Relaxed structures from a DFT study of the aqueous oxidation of the Ge-H bond of GeH(GeH3)2-H (a cluster model of germanium) by HO2⁻; 4 further explicit waters, one-step oxidation

They can include metastable forms and fragments. Learned potentials proposed many of the starting structures.

The reactants' complex (3 Ge, 17 H and 6 O atoms, charge -1, singlet), relaxed in B3LYP-D4 in a continuum of water:
26
pbc="F F F"
Ge -2.638 -1.273 -0.567
Ge -1.843 -1.234 1.736
Ge 0.581 -1.219 1.975
H -2.441 -0.003 2.459
O -0.479 1.672 -2.148
O 0.126 1.126 -0.934
O -1.061 2.509 0.974
O 2.461 2.295 -0.679
O 3.658 -0.245 -0.872
O 1.149 -1.141 -1.732
H -1.695 -2.09 -1.471
H -2.764 0.15 -1.149
H -4.039 -1.921 -0.632
H -2.394 -2.484 2.464
H 0.96 -1.421 3.46
H 1.201 0.106 1.499
H 1.205 -2.375 1.167
H -0.624 1.945 0.264
H -1.635 1.897 1.457
H -1.355 1.249 -2.155
H 2.459 2.705 0.199
H 1.54 1.888 -0.779
H 3.362 0.685 -0.745
H 2.831 -0.692 -1.163
H 0.723 -1.844 -1.221
H 0.712 -0.285 -1.407

The products' complex (3 Ge, 17 H and 6 O atoms, charge -1, singlet), relaxed in B3LYP-D4 in a continuum of water:
26
pbc="F F F"
Ge -3.211 -0.938 0.332
Ge -1.665 0.946 0.094
Ge -1.525 2.228 2.176
H 1.706 0.573 2.103
O -0.047 0.324 -0.328
O 1.911 0.953 1.237
O 0.258 -2.248 -0.177
O 3.887 -0.515 -0.081
O 0.955 0.562 -2.698
O 2.285 -1.798 -2.03
H -4.677 -0.467 0.469
H -2.874 -1.776 1.585
H -3.135 -1.885 -0.89
H -2.162 1.874 -1.053
H -2.916 2.727 2.629
H -0.608 3.465 2.035
H -0.952 1.352 3.313
H 1.11 0.717 0.65
H -0.543 -2.656 -0.538
H 0.083 -1.245 -0.215
H 3.21 0.001 0.414
H 3.372 -0.988 -0.773
H 0.529 0.529 -1.771
H 1.527 1.343 -2.687
H 1.896 -0.967 -2.392
H 1.588 -2.108 -1.405

A reactant or product on its own (9 H and 6 O atoms, charge -1, singlet), relaxed in B3LYP-D4 in a continuum of water:
15
pbc="F F F"
O 1.273 -1.504 0.769
O 0.392 0.933 -2.151
O -1.394 -1.842 0.528
O -1.708 0.796 -0.313
O 0.629 1.662 1.035
O 1.575 0.959 0.157
H 1.631 -1.632 1.659
H 1.42 -0.504 0.549
H 0.507 1.797 -2.574
H -0.248 1.404 0.664
H -1.779 -1.976 1.407
H -0.413 -1.764 0.682
H -1.123 0.835 -1.104
H -1.678 -0.149 -0.032
H 0.917 0.985 -1.276
